Relaxed crystal structures

Cs2Pd3Bi2 (C2/m), relaxed in r2SCAN+rVV10:
{"group": "C2/m", "cell": {"a": 13.805, "b": 4.503, "c": 9.052, "beta": 129.6}, "sites": [["Cs", "4i", 0.1789, 0, 0.6005], ["Pd", "2a", 0, 0, 0], ["Pd", "4i", 0.1951, 0, 0.9956], ["Bi", "4i", 0.4513, 0, 0.1399]]}
